Relaxed structures from a DFT study of an adlayer of NH2 on Co/Si-terminated CoSi(100)

They can include metastable forms and reference structures, such as a clean host or a free molecule. Learned potentials proposed many of the starting structures, and made any amorphous part.

A slab (Co48H26N13Si48), relaxed in rev-vdW-DF2 with the first 48 atoms held:
135
Lattice="12.4992 0 0 -3.1248 9.3744 0 0 0 25" pbc="T T F"
Co 0 2.219 6
Co 6.25 2.219 6
Co 3.125 5.344 6
Co 9.374 5.344 6
Co 0 8.469 6
Co 6.25 8.469 6
Si 0.983 0 6.055
Si 7.232 0 6.055
Si 4.107 3.125 6.055
Si 10.357 3.125 6.055
Si 0.983 6.25 6.055
Si 7.232 6.25 6.055
Si 4.687 0.58 6.874
Si 10.937 0.58 6.874
Co 2.468 1.562 6.929
Co 8.718 1.562 6.929
Si 1.562 3.704 6.874
Si 7.812 3.704 6.874
Co -0.657 4.687 6.929
Co 5.593 4.687 6.929
Si -1.562 6.829 6.874
Si 4.687 6.829 6.874
Co 2.468 7.812 6.929
Co 8.718 7.812 6.929
Co 4.687 2.468 8.21
Co 10.937 2.468 8.21
Co 1.562 5.593 8.21
Co 7.812 5.593 8.21
Co -1.562 8.718 8.21
Co 4.687 8.718 8.21
Si 0.58 1.562 8.264
Si 6.829 1.562 8.264
Si 3.704 4.687 8.264
Si 9.954 4.687 8.264
Si 0.58 7.812 8.264
Si 6.829 7.812 8.264
Co 5.344 0 9.139
Co 11.594 0 9.139
Si 3.125 0.983 9.084
Si 9.374 0.983 9.084
Co 2.219 3.125 9.139
Co 8.469 3.125 9.139
Si 0 4.107 9.084
Si 6.25 4.107 9.084
Co -0.906 6.25 9.139
Co 5.344 6.25 9.139
Si 3.125 7.232 9.084
Si 9.374 7.232 9.084
Co -0.002 2.224 10.42
Co 6.225 2.225 10.415
Co 9.408 5.346 10.414
Co 3.164 5.361 10.4
Co 0.017 8.454 10.417
Co 6.253 8.46 10.424
Si 0.987 0.002 10.491
Si 7.229 0.007 10.493
Si 4.093 3.128 10.521
Si 10.352 3.106 10.495
Si 1.012 6.218 10.459
Si 7.246 6.221 10.476
Co 8.723 1.536 11.299
Co 2.456 1.561 11.329
Si 1.592 3.666 11.338
Si 7.808 3.678 11.292
Si -1.504 6.78 11.278
Si 4.747 6.807 11.292
Si 4.626 0.543 11.373
Si 10.896 0.522 11.353
Co -0.633 4.639 11.353
Co 5.587 4.651 11.388
Co 2.515 7.815 11.352
Co 8.756 7.792 11.362
Co 1.596 5.532 12.547
Co 4.66 2.399 12.63
Co 10.936 2.37 12.593
Co 7.852 5.559 12.564
Si 0.612 7.719 12.609
Co -1.556 8.637 12.6
Co 4.703 8.718 12.637
Si 0.587 1.585 12.697
Si 6.816 1.605 12.692
Si 6.866 7.777 12.65
Si 10.006 4.601 12.817
Si 3.78 4.629 13.067
Co 8.457 3.067 13.398
Si 3.258 7.042 13.372
Si 9.512 6.961 13.404
Co -0.839 6.115 13.464
Co 5.435 6.209 13.469
Co 2.223 9.319 13.627
Co 8.505 9.294 13.623
Co 2.158 3.113 13.669
Si -0.015 3.978 13.729
Si 6.365 4.038 13.701
Si 9.644 1.356 14.247
Si 3.307 1.268 14.273
N -0.844 9.163 14.382
N 5.35 9.368 14.471
N 3.198 4.389 14.818
H 1.432 0.016 14.913
N 2.561 7.728 14.892
N 8.845 7.711 14.891
H -0.462 8.3 14.871
H 7.633 0.337 14.956
H 5.663 8.486 14.978
N 11.073 0.867 15.247
N 4.772 0.937 15.264
H 2.699 5.165 15.26
N -0.523 6.63 15.35
H 1.655 7.393 15.25
H 7.948 7.37 15.256
N 8.853 2.587 15.365
N 5.685 6.747 15.363
H 5.296 1.815 15.468
H 11.562 1.758 15.502
N 2.124 2.095 15.464
N -0.437 3.578 15.487
N 6.047 3.667 15.477
H 3.827 3.921 15.476
H 1.252 1.645 15.75
H 3.185 7.992 15.661
H 9.468 7.963 15.666
H -1.149 4.241 15.812
H 0.14 5.981 15.784
H 6.43 6.196 15.805
H 9.476 3.225 15.863
H 5.572 4.464 15.912
H 8.142 2.234 16.009
H 6.95 3.6 15.953
H -1.35 6.581 15.96
H 4.869 6.599 15.971
H 10.892 0.285 16.072
H 4.662 0.367 16.112
H 0.37 3.698 16.107
H 2.391 2.782 16.166

A slab (Co48H26N13Si48), relaxed in rev-vdW-DF2 with the first 48 atoms held:
135
Lattice="12.4992 0 0 -3.1248 9.3744 0 0 0 25" pbc="T T F"
Co 0 2.219 6
Co 6.25 2.219 6
Co 3.125 5.344 6
Co 9.374 5.344 6
Co 0 8.469 6
Co 6.25 8.469 6
Si 0.983 0 6.055
Si 7.232 0 6.055
Si 4.107 3.125 6.055
Si 10.357 3.125 6.055
Si 0.983 6.25 6.055
Si 7.232 6.25 6.055
Si 4.687 0.58 6.874
Si 10.937 0.58 6.874
Co 2.468 1.562 6.929
Co 8.718 1.562 6.929
Si 1.562 3.704 6.874
Si 7.812 3.704 6.874
Co -0.657 4.687 6.929
Co 5.593 4.687 6.929
Si -1.562 6.829 6.874
Si 4.687 6.829 6.874
Co 2.468 7.812 6.929
Co 8.718 7.812 6.929
Co 4.687 2.468 8.21
Co 10.937 2.468 8.21
Co 1.562 5.593 8.21
Co 7.812 5.593 8.21
Co -1.562 8.718 8.21
Co 4.687 8.718 8.21
Si 0.58 1.562 8.264
Si 6.829 1.562 8.264
Si 3.704 4.687 8.264
Si 9.954 4.687 8.264
Si 0.58 7.812 8.264
Si 6.829 7.812 8.264
Co 5.344 0 9.139
Co 11.594 0 9.139
Si 3.125 0.983 9.084
Si 9.374 0.983 9.084
Co 2.219 3.125 9.139
Co 8.469 3.125 9.139
Si 0 4.107 9.084
Si 6.25 4.107 9.084
Co -0.906 6.25 9.139
Co 5.344 6.25 9.139
Si 3.125 7.232 9.084
Si 9.374 7.232 9.084
Co 0.007 2.232 10.411
Co 6.228 2.236 10.419
Co 9.369 5.33 10.427
Co 3.165 5.355 10.407
Co 6.249 8.444 10.42
Co 0.013 8.455 10.416
Si 0.989 0.006 10.485
Si 7.228 0.002 10.482
Si 4.096 3.132 10.525
Si 10.351 3.104 10.48
Si 1.01 6.215 10.454
Si 7.234 6.207 10.53
Si 10.9 0.526 11.318
Co 8.721 1.521 11.276
Co 2.454 1.566 11.328
Si 1.588 3.662 11.349
Si 7.825 3.678 11.313
Co -0.631 4.646 11.328
Si -1.537 6.769 11.292
Si 4.739 6.807 11.293
Co 2.506 7.815 11.344
Co 8.783 7.753 11.33
Si 4.62 0.542 11.376
Co 5.607 4.652 11.424
Co 4.661 2.4 12.637
Co 10.945 2.4 12.558
Co 1.572 5.53 12.55
Si 0.602 7.698 12.597
Co -1.531 8.654 12.599
Co 4.671 8.708 12.627
Si 0.575 1.594 12.715
Si 6.824 1.587 12.685
Si 10.028 4.597 12.743
Co 7.8 5.526 12.737
Si 6.855 7.81 12.659
Si 3.748 4.613 13.072
Co 8.515 3.005 13.378
Si 3.219 7.036 13.367
Co 8.514 9.244 13.388
Co -0.88 6.118 13.471
Co 5.367 6.192 13.469
Si 9.49 7.155 13.489
Co 2.222 9.319 13.625
Co 2.135 3.107 13.683
Si 6.341 3.923 13.694
Si -0.051 3.973 13.756
Si 9.813 1.213 14.205
Si 3.338 1.296 14.29
N -0.794 9.182 14.371
N 5.364 9.356 14.435
N 8.452 6.198 14.612
N 3.187 4.383 14.828
H 7.689 0.413 14.919
N 2.525 7.729 14.883
H -0.412 8.318 14.854
H -1.677 9.353 14.869
H 5.607 8.47 14.963
H 8.851 5.42 15.145
H 7.702 6.678 15.116
H 1.614 7.399 15.239
N 11.126 0.433 15.25
N 4.798 0.933 15.274
N 9.123 2.527 15.297
H 2.69 5.161 15.269
N -0.55 6.652 15.348
N 5.518 6.709 15.376
H 5.345 1.797 15.481
N 2.145 2.089 15.496
N -0.503 3.607 15.496
N 6.141 3.601 15.483
H 3.834 3.934 15.482
H 11.695 1.163 15.692
H 9.911 3.074 15.667
H 3.141 8.011 15.652
H 1.368 1.526 15.847
H 0.08 6 15.824
H 7.063 3.473 15.911
H -0.959 4.416 15.927
H 6.177 6.139 15.919
H 4.644 6.632 15.908
H 7.716 9.112 15.945
H 5.687 4.375 15.978
H -1.365 6.736 15.97
H 4.682 0.359 16.118
H 8.532 2.208 16.072
H 0.306 3.369 16.075
H 2.406 2.781 16.195

A slab (Co48H28N14Si48), relaxed in rev-vdW-DF2 with the first 48 atoms held:
138
Lattice="12.4992 0 0 -3.1248 9.3744 0 0 0 25" pbc="T T F"
Co 0 2.219 6
Co 6.25 2.219 6
Co 3.125 5.344 6
Co 9.374 5.344 6
Co 0 8.469 6
Co 6.25 8.469 6
Si 0.983 0 6.055
Si 7.232 0 6.055
Si 4.107 3.125 6.055
Si 10.357 3.125 6.055
Si 0.983 6.25 6.055
Si 7.232 6.25 6.055
Si 4.687 0.58 6.874
Si 10.937 0.58 6.874
Co 2.468 1.562 6.929
Co 8.718 1.562 6.929
Si 1.562 3.704 6.874
Si 7.812 3.704 6.874
Co -0.657 4.687 6.929
Co 5.593 4.687 6.929
Si -1.562 6.829 6.874
Si 4.687 6.829 6.874
Co 2.468 7.812 6.929
Co 8.718 7.812 6.929
Co 4.687 2.468 8.21
Co 10.937 2.468 8.21
Co 1.562 5.593 8.21
Co 7.812 5.593 8.21
Co -1.562 8.718 8.21
Co 4.687 8.718 8.21
Si 0.58 1.562 8.264
Si 6.829 1.562 8.264
Si 3.704 4.687 8.264
Si 9.954 4.687 8.264
Si 0.58 7.812 8.264
Si 6.829 7.812 8.264
Co 5.344 0 9.139
Co 11.594 0 9.139
Si 3.125 0.983 9.084
Si 9.374 0.983 9.084
Co 2.219 3.125 9.139
Co 8.469 3.125 9.139
Si 0 4.107 9.084
Si 6.25 4.107 9.084
Co -0.906 6.25 9.139
Co 5.344 6.25 9.139
Si 3.125 7.232 9.084
Si 9.374 7.232 9.084
Co -0.015 2.229 10.427
Co 6.235 2.228 10.428
Co 3.16 5.35 10.398
Co 9.41 5.349 10.398
Co 0.019 8.46 10.413
Co 6.269 8.46 10.413
Si 0.988 0.016 10.48
Si 7.237 0.016 10.481
Si 4.094 3.122 10.523
Si 10.344 3.123 10.523
Si 1.006 6.213 10.46
Si 7.255 6.213 10.46
Co 2.459 1.563 11.34
Co 8.708 1.563 11.341
Si 1.584 3.663 11.336
Si 7.833 3.662 11.336
Si -1.498 6.782 11.27
Si 4.752 6.782 11.27
Co 2.511 7.81 11.334
Co 8.76 7.81 11.334
Si 4.633 0.543 11.364
Si 10.883 0.543 11.364
Co -0.65 4.639 11.378
Co 5.599 4.638 11.378
Co 1.594 5.526 12.541
Co 7.844 5.526 12.541
Co 4.669 2.395 12.637
Co 10.919 2.395 12.637
Si 0.627 7.745 12.612
Si 6.877 7.745 12.612
Co -1.553 8.656 12.577
Co 4.696 8.656 12.577
Si 0.572 1.604 12.705
Si 6.82 1.604 12.705
Si 3.77 4.621 13.063
Si 10.019 4.621 13.063
Si 3.255 7.015 13.345
Si 9.505 7.015 13.345
Co -0.807 6.169 13.448
Co 5.443 6.169 13.448
Co 2.252 9.31 13.617
Co 8.501 9.31 13.616
Co 2.17 3.092 13.666
Co 8.42 3.092 13.666
Si 0.026 4.026 13.748
Si 6.275 4.026 13.749
Si 3.339 1.25 14.267
Si 9.589 1.249 14.265
N -0.858 9.182 14.357
N 5.391 9.182 14.356
H 1.395 0.068 14.835
H 7.645 0.069 14.835
N 3.178 4.385 14.81
N 9.428 4.385 14.809
N 2.604 7.714 14.876
N 8.853 7.714 14.876
H -0.523 8.306 14.875
H 5.726 8.306 14.875
H 8.906 5.145 15.25
H 1.698 7.399 15.244
H 7.947 7.399 15.243
N 4.797 0.887 15.264
N 11.047 0.887 15.263
H 2.657 5.146 15.25
N -0.541 6.691 15.349
N 5.708 6.691 15.349
H 5.269 1.784 15.502
H 11.518 1.784 15.501
N 2.21 2.073 15.508
N 8.459 2.073 15.507
N -0.314 3.655 15.527
N 5.936 3.654 15.527
H 3.838 3.942 15.457
H 10.087 3.941 15.457
H 3.241 7.955 15.643
H 9.49 7.955 15.643
H 0.21 6.145 15.784
H 6.46 6.146 15.784
H 1.445 1.524 15.904
H 7.693 1.524 15.903
H 0.55 3.353 15.983
H 6.8 3.353 15.983
H -0.645 4.481 16.03
H 5.604 4.481 16.03
H -1.354 6.545 15.962
H 4.896 6.545 15.962
H 4.668 0.306 16.101
H 10.916 0.306 16.099
H 2.544 2.741 16.201
H 8.792 2.74 16.201

A slab (Co48H28N14Si48), relaxed in rev-vdW-DF2 with the first 48 atoms held:
138
Lattice="12.4992 0 0 -3.1248 9.3744 0 0 0 25" pbc="T T F"
Co 0 2.219 6
Co 6.25 2.219 6
Co 3.125 5.344 6
Co 9.374 5.344 6
Co 0 8.469 6
Co 6.25 8.469 6
Si 0.983 0 6.055
Si 7.232 0 6.055
Si 4.107 3.125 6.055
Si 10.357 3.125 6.055
Si 0.983 6.25 6.055
Si 7.232 6.25 6.055
Si 4.687 0.58 6.874
Si 10.937 0.58 6.874
Co 2.468 1.562 6.929
Co 8.718 1.562 6.929
Si 1.562 3.704 6.874
Si 7.812 3.704 6.874
Co -0.657 4.687 6.929
Co 5.593 4.687 6.929
Si -1.562 6.829 6.874
Si 4.687 6.829 6.874
Co 2.468 7.812 6.929
Co 8.718 7.812 6.929
Co 4.687 2.468 8.21
Co 10.937 2.468 8.21
Co 1.562 5.593 8.21
Co 7.812 5.593 8.21
Co -1.562 8.718 8.21
Co 4.687 8.718 8.21
Si 0.58 1.562 8.264
Si 6.829 1.562 8.264
Si 3.704 4.687 8.264
Si 9.954 4.687 8.264
Si 0.58 7.812 8.264
Si 6.829 7.812 8.264
Co 5.344 0 9.139
Co 11.594 0 9.139
Si 3.125 0.983 9.084
Si 9.374 0.983 9.084
Co 2.219 3.125 9.139
Co 8.469 3.125 9.139
Si 0 4.107 9.084
Si 6.25 4.107 9.084
Co -0.906 6.25 9.139
Co 5.344 6.25 9.139
Si 3.125 7.232 9.084
Si 9.374 7.232 9.084
Co 0.038 2.235 10.376
Co 6.235 2.204 10.419
Co 3.111 5.329 10.415
Co 9.402 5.343 10.4
Co -0.012 8.48 10.418
Co 6.229 8.461 10.414
Si 0.97 0.016 10.518
Si 4.099 3.09 10.524
Si 10.376 3.104 10.455
Si 0.983 6.239 10.501
Si 7.238 6.22 10.468
Si 4.098 9.352 10.539
Si 10.946 0.522 11.329
Si 4.687 0.557 11.306
Co 8.772 1.513 11.325
Si 1.559 3.64 11.346
Si 7.776 3.651 11.334
Co 5.647 4.637 11.257
Si 4.651 6.768 11.333
Co 2.485 7.762 11.327
Co 8.732 7.782 11.338
Co 2.462 1.532 11.412
Co -0.619 4.681 11.364
Si -1.56 6.794 11.35
Co 11.044 2.418 12.508
Si 9.994 4.6 12.617
Si 3.772 4.66 12.621
Co 1.503 5.495 12.64
Co 7.883 5.584 12.573
Si 6.819 7.745 12.599
Co -1.611 8.666 12.604
Si 6.874 1.577 12.694
Co 4.65 2.4 12.698
Si 0.536 7.837 12.706
Co 4.658 8.614 12.7
Si 0.628 1.51 13.201
Co 8.544 3.075 13.395
Co 5.45 6.083 13.382
Co 2.221 9.276 13.365
Co 2.27 3.042 13.505
Co -0.872 6.182 13.631
Co 8.386 9.311 13.567
Si 3.199 0.806 13.708
Si 0.026 3.953 13.684
Si 9.313 7.07 13.685
Si 9.67 1.227 13.887
Si 6.781 4.343 14.229
Si 3.498 7.422 14.203
N 2.289 6.135 14.314
N 5.403 3.131 14.453
N 5.363 9.362 14.486
H 2.644 5.309 14.834
H 1.408 6.501 14.831
N 0.116 0.92 14.898
H 4.585 3.561 14.924
N 10.102 5.94 14.919
H 7.733 0.449 15.005
H 5.697 2.319 15.018
H 9.619 5.037 15.015
N 8.204 7.879 14.964
H 7.421 7.239 15.149
H 5.852 8.71 15.108
N 9.402 2.443 15.218
N 4.741 6.529 15.21
N -0.023 6.964 15.265
N 2.634 8.621 15.3
H 0.773 0.32 15.404
N 2.694 3.594 15.354
H -0.343 7.931 15.437
N 2.975 0.552 15.499
H -0.442 1.508 15.521
H 10.242 2.99 15.478
N -0.412 3.747 15.45
H 4.375 5.709 15.708
H 10.359 6.329 15.834
H 5.478 6.915 15.804
H 1.824 8.19 15.763
H 2.4 1.268 15.946
H 3.15 2.871 15.918
H 1.938 3.953 15.946
H -0.62 4.619 15.935
H 8.619 8.179 15.852
H 3.858 0.481 16.009
H 8.782 2.302 16.019
H 0.291 3.238 15.993
N 7.048 4.75 15.969
H 3.137 9.2 15.978
H -0.231 6.436 16.124
H 8.005 4.899 16.288
H 6.555 4.192 16.669

A slab (Co48H28N14Si48), relaxed in rev-vdW-DF2 with the first 48 atoms held:
138
Lattice="12.4992 0 0 -3.1248 9.3744 0 0 0 25" pbc="T T F"
Co 0 2.219 6
Co 6.25 2.219 6
Co 3.125 5.344 6
Co 9.374 5.344 6
Co 0 8.469 6
Co 6.25 8.469 6
Si 0.983 0 6.055
Si 7.232 0 6.055
Si 4.107 3.125 6.055
Si 10.357 3.125 6.055
Si 0.983 6.25 6.055
Si 7.232 6.25 6.055
Si 4.687 0.58 6.874
Si 10.937 0.58 6.874
Co 2.468 1.562 6.929
Co 8.718 1.562 6.929
Si 1.562 3.704 6.874
Si 7.812 3.704 6.874
Co -0.657 4.687 6.929
Co 5.593 4.687 6.929
Si -1.562 6.829 6.874
Si 4.687 6.829 6.874
Co 2.468 7.812 6.929
Co 8.718 7.812 6.929
Co 4.687 2.468 8.21
Co 10.937 2.468 8.21
Co 1.562 5.593 8.21
Co 7.812 5.593 8.21
Co -1.562 8.718 8.21
Co 4.687 8.718 8.21
Si 0.58 1.562 8.264
Si 6.829 1.562 8.264
Si 3.704 4.687 8.264
Si 9.954 4.687 8.264
Si 0.58 7.812 8.264
Si 6.829 7.812 8.264
Co 5.344 0 9.139
Co 11.594 0 9.139
Si 3.125 0.983 9.084
Si 9.374 0.983 9.084
Co 2.219 3.125 9.139
Co 8.469 3.125 9.139
Si 0 4.107 9.084
Si 6.25 4.107 9.084
Co -0.906 6.25 9.139
Co 5.344 6.25 9.139
Si 3.125 7.232 9.084
Si 9.374 7.232 9.084
Co -0.031 2.227 10.424
Co 6.239 2.218 10.407
Co 3.12 5.337 10.432
Co 9.425 5.355 10.405
Si 7.266 6.221 10.441
Co 0.019 8.453 10.432
Co 6.26 8.457 10.409
Si 0.991 0.01 10.488
Si 4.093 3.109 10.481
Si 10.338 3.132 10.518
Si 0.991 6.219 10.522
Si 4.102 9.368 10.499
Si 4.628 0.546 11.326
Co 2.434 1.573 11.348
Co 8.69 1.557 11.335
Si 1.557 3.687 11.311
Si 7.833 3.657 11.337
Co 5.647 4.645 11.287
Si -1.485 6.795 11.295
Si 4.725 6.77 11.292
Co 2.533 7.75 11.349
Co 8.762 7.809 11.334
Si 10.874 0.531 11.359
Co -0.624 4.644 11.397
Co 7.842 5.532 12.521
Co 4.649 2.445 12.583
Co 10.853 2.377 12.631
Si 6.866 7.721 12.59
Co 4.693 8.613 12.607
Co -1.569 8.683 12.612
Si 0.547 1.588 12.707
Si 6.797 1.608 12.691
Si 3.858 4.654 12.715
Si 0.657 7.755 12.725
Co 1.65 5.504 12.76
Si 9.951 4.618 13.077
Co 2.262 9.277 13.348
Co 5.469 6.093 13.44
Si 9.492 7.03 13.353
Co -0.858 6.138 13.462
Co 2.157 3.226 13.568
Si 3.27 7.136 13.621
Co 8.475 9.295 13.615
Co 8.351 3.101 13.675
Si -0.167 3.856 13.679
Si 6.175 3.937 13.782
Si 3.567 1.173 14.176
Si 9.529 1.255 14.264
N 5.405 9.139 14.371
N -0.877 9.316 14.397
N 2.026 4.867 14.551
N 9.348 4.398 14.83
H 1.438 0.365 14.873
N 8.819 7.71 14.873
H 5.827 8.291 14.851
H -0.665 8.412 14.931
H 4.544 9.336 14.892
H 2.886 5.165 15.037
N 4.932 0.548 15.224
H 7.902 7.4 15.238
N 10.967 0.857 15.263
N 2.776 2.369 15.299
H 1.278 4.936 15.25
H 8.845 5.18 15.253
N 5.912 6.594 15.3
N -0.713 6.71 15.36
N 3.064 7.127 15.449
H 11.456 1.735 15.521
N 8.351 2.063 15.462
N -0.364 3.557 15.492
N 5.751 3.553 15.535
H 9.995 3.957 15.492
H 5.418 1.382 15.591
H 9.466 7.959 15.628
H 6.589 5.925 15.681
H 2.07 7.241 15.674
H 7.514 1.571 15.777
H 3.448 2.993 15.757
H 0.143 6.411 15.843
H 0.484 3.178 15.925
H 5.137 4.288 15.903
H 5.091 6.514 15.915
H 3.53 7.931 15.878
H 2.132 2 16.006
H -0.62 4.403 16.012
H -1.48 6.415 15.977
H 1.566 9.283 15.987
H 10.823 0.259 16.085
H 6.577 3.553 16.143
H 8.624 2.747 16.165

A slab (Co48H28N14Si48), relaxed in rev-vdW-DF2 with the first 48 atoms held:
138
Lattice="12.4992 0 0 -3.1248 9.3744 0 0 0 25" pbc="T T F"
Co 0 2.219 6
Co 6.25 2.219 6
Co 3.125 5.344 6
Co 9.374 5.344 6
Co 0 8.469 6
Co 6.25 8.469 6
Si 0.983 0 6.055
Si 7.232 0 6.055
Si 4.107 3.125 6.055
Si 10.357 3.125 6.055
Si 0.983 6.25 6.055
Si 7.232 6.25 6.055
Si 4.687 0.58 6.874
Si 10.937 0.58 6.874
Co 2.468 1.562 6.929
Co 8.718 1.562 6.929
Si 1.562 3.704 6.874
Si 7.812 3.704 6.874
Co -0.657 4.687 6.929
Co 5.593 4.687 6.929
Si -1.562 6.829 6.874
Si 4.687 6.829 6.874
Co 2.468 7.812 6.929
Co 8.718 7.812 6.929
Co 4.687 2.468 8.21
Co 10.937 2.468 8.21
Co 1.562 5.593 8.21
Co 7.812 5.593 8.21
Co -1.562 8.718 8.21
Co 4.687 8.718 8.21
Si 0.58 1.562 8.264
Si 6.829 1.562 8.264
Si 3.704 4.687 8.264
Si 9.954 4.687 8.264
Si 0.58 7.812 8.264
Si 6.829 7.812 8.264
Co 5.344 0 9.139
Co 11.594 0 9.139
Si 3.125 0.983 9.084
Si 9.374 0.983 9.084
Co 2.219 3.125 9.139
Co 8.469 3.125 9.139
Si 0 4.107 9.084
Si 6.25 4.107 9.084
Co -0.906 6.25 9.139
Co 5.344 6.25 9.139
Si 3.125 7.232 9.084
Si 9.374 7.232 9.084
Co -0.013 2.233 10.422
Co 6.244 2.242 10.42
Co 3.152 5.35 10.399
Co 9.415 5.349 10.398
Co 0.026 8.455 10.411
Co 6.26 8.46 10.422
Si 0.992 0.01 10.476
Si 7.232 0.001 10.504
Si 4.095 3.128 10.501
Si 10.347 3.119 10.521
Si 1.005 6.221 10.475
Si 7.251 6.215 10.462
Si 4.628 0.557 11.33
Co 2.455 1.561 11.323
Co 8.708 1.555 11.343
Si 1.591 3.663 11.341
Si 7.844 3.659 11.337
Si -1.484 6.78 11.273
Si 4.721 6.774 11.312
Co 2.538 7.777 11.309
Co 8.76 7.804 11.331
Si 10.888 0.536 11.361
Co -0.645 4.629 11.388
Co 5.592 4.646 11.38
Co 7.854 5.521 12.537
Co 4.676 2.446 12.591
Co 10.929 2.378 12.627
Co 1.598 5.534 12.553
Si 6.875 7.742 12.612
Co -1.554 8.649 12.565
Co 4.672 8.619 12.622
Si 0.585 1.603 12.707
Si 6.817 1.62 12.706
Si 0.673 7.756 12.676
Si 10.028 4.614 13.044
Si 3.755 4.703 12.996
Si 9.508 7.007 13.339
Co -0.801 6.159 13.441
Co 2.26 9.295 13.351
Co 5.482 6.166 13.468
Co 2.231 3.067 13.623
Si 3.162 7.114 13.576
Co 8.514 9.299 13.607
Co 8.456 3.073 13.652
Si 0.079 4.031 13.744
Si 6.296 4.011 13.73
Si 3.469 1.185 14.239
Si 9.602 1.237 14.283
N -0.85 9.196 14.33
N 5.405 9.165 14.381
N 3.296 4.32 14.719
H 1.414 0.158 14.781
N 9.48 4.354 14.796
H 7.653 0.024 14.863
N 8.885 7.714 14.871
H -0.587 8.307 14.875
H 5.767 8.298 14.889
N 4.888 0.587 15.207
H 2.883 5.115 15.239
N 11.073 0.87 15.257
H 4.036 3.844 15.253
H 8.961 5.105 15.255
N -0.607 6.684 15.334
N 5.826 6.656 15.348
H 7.982 7.417 15.262
H 10.175 3.924 15.418
N 2.779 6.999 15.363
H 5.414 1.403 15.546
H 11.557 1.76 15.491
N 2.411 2.055 15.508
N 8.495 2.054 15.539
N -0.229 3.629 15.508
N 5.946 3.62 15.49
H 1.823 7.331 15.519
H 9.549 7.953 15.614
H 6.603 6.101 15.721
H 0.221 6.253 15.758
H 6.757 3.144 15.891
H 0.633 3.233 15.895
H -1.395 6.41 15.934
H 1.748 1.459 16.009
H 7.805 1.45 15.992
H 5.039 6.464 15.979
H 3.39 7.573 15.954
H 1.556 9.331 15.989
H 10.957 0.286 16.093
H 5.755 4.445 16.064
H -0.451 4.464 16.058
H 2.788 2.749 16.151
H 8.834 2.744 16.207

A slab (Co48H36N18Si48), relaxed in rev-vdW-DF2 with the first 48 atoms held:
150
Lattice="12.4992 0 0 -3.1248 9.3744 0 0 0 25" pbc="T T F"
Co 0 2.219 6
Co 6.25 2.219 6
Co 3.125 5.344 6
Co 9.374 5.344 6
Co 0 8.469 6
Co 6.25 8.469 6
Si 0.983 0 6.055
Si 7.232 0 6.055
Si 4.107 3.125 6.055
Si 10.357 3.125 6.055
Si 0.983 6.25 6.055
Si 7.232 6.25 6.055
Si 4.687 0.58 6.874
Si 10.937 0.58 6.874
Co 2.468 1.562 6.929
Co 8.718 1.562 6.929
Si 1.562 3.704 6.874
Si 7.812 3.704 6.874
Co -0.657 4.687 6.929
Co 5.593 4.687 6.929
Si -1.562 6.829 6.874
Si 4.687 6.829 6.874
Co 2.468 7.812 6.929
Co 8.718 7.812 6.929
Co 4.687 2.468 8.21
Co 10.937 2.468 8.21
Co 1.562 5.593 8.21
Co 7.812 5.593 8.21
Co -1.562 8.718 8.21
Co 4.687 8.718 8.21
Si 0.58 1.562 8.264
Si 6.829 1.562 8.264
Si 3.704 4.687 8.264
Si 9.954 4.687 8.264
Si 0.58 7.812 8.264
Si 6.829 7.812 8.264
Co 5.344 0 9.139
Co 11.594 0 9.139
Si 3.125 0.983 9.084
Si 9.374 0.983 9.084
Co 2.219 3.125 9.139
Co 8.469 3.125 9.139
Si 0 4.107 9.084
Si 6.25 4.107 9.084
Co -0.906 6.25 9.139
Co 5.344 6.25 9.139
Si 3.125 7.232 9.084
Si 9.374 7.232 9.084
Co 0.008 2.2 10.445
Co 6.226 2.21 10.367
Co 3.11 5.319 10.433
Co 9.353 5.346 10.376
Co -0.012 8.473 10.382
Co 6.266 8.469 10.416
Si 4.084 3.133 10.499
Si 10.377 3.077 10.472
Si 0.99 6.196 10.511
Si 7.224 6.267 10.502
Si 4.14 9.334 10.512
Si -2.151 9.358 10.522
Si 4.707 0.566 11.238
Co 8.768 1.525 11.292
Si 7.749 3.696 11.264
Co -0.652 4.691 11.304
Co 5.61 4.68 11.293
Si -1.62 6.831 11.307
Co 2.593 7.743 11.268
Si 10.894 0.49 11.405
Co 2.463 1.545 11.418
Si 1.493 3.633 11.44
Si 4.714 6.753 11.37
Co 8.719 7.795 11.371
Si 6.848 1.605 12.533
Si 9.95 4.646 12.502
Si 0.715 7.817 12.482
Co 4.67 2.417 12.603
Co 7.837 5.558 12.633
Si 0.575 1.477 12.745
Co 10.906 2.377 12.659
Si 3.709 4.633 12.674
Co 1.448 5.472 12.72
Co 4.741 8.578 12.681
Co -1.378 8.693 12.678
Si 6.942 7.704 12.95
Co 8.405 3.127 13.336
Co 2.328 9.277 13.266
Co -0.958 6.381 13.488
Si 3.445 0.897 13.645
Co 5.315 6.1 13.612
Co 11.549 0.012 13.667
Co 2.207 3.055 13.706
Si 9.621 1.43 14.198
Si 6.606 4.283 14.168
Si 9.363 6.314 14.162
Si 3.461 7.413 14.193
N 8.364 0.184 14.414
N 5.382 2.975 14.354
N 11.407 3.264 14.378
N 2.014 6.377 14.386
H 7.476 0.699 14.476
N 1.017 1.543 14.544
H 10.686 3.985 14.51
N -0.896 8.004 14.47
H 1.236 6.986 14.639
Si 0.473 4.118 14.672
N 6.573 7.164 14.716
H 1.448 0.65 14.796
N 9.019 7.99 14.837
H 0.024 8.308 14.827
H 5.785 2.17 14.851
H 4.572 3.343 14.927
H 11.312 2.699 15.226
N -0.394 5.588 15.237
H 2.18 5.758 15.182
N 8.802 2.655 15.279
H 7.067 6.448 15.262
N 2.823 8.744 15.279
H 5.329 9.057 15.305
N 10.767 0.684 15.42
H 0.547 1.931 15.381
N 4.315 6.225 15.366
H 6.047 7.73 15.383
H -1.408 7.925 15.36
H -2.767 8.426 15.428
N 3.525 0.693 15.515
N 3.062 3.644 15.517
H 8.235 7.857 15.474
H 3.912 5.3 15.593
H 9.24 3.46 15.748
H -1.242 5.318 15.767
N 9.396 5.534 15.834
H 0.114 6.246 15.835
H 1.972 8.563 15.818
H 4.382 1.113 15.88
H 8.07 2.274 15.881
H 3.416 9.33 15.871
H 11.423 1.213 16.005
N 6.756 4.579 16.015
H 7.229 9.35 16.034
H 2.749 1.042 16.084
H 3.116 2.779 16.064
H 2.514 4.25 16.139
H 8.437 5.267 16.131
H 4.971 6.488 16.1
H 5.818 4.725 16.397
N 0.416 3.386 16.474
H 7.126 3.78 16.536
H 9.712 6.204 16.547
H 1.251 3.233 17.036
H -0.273 3.848 17.075
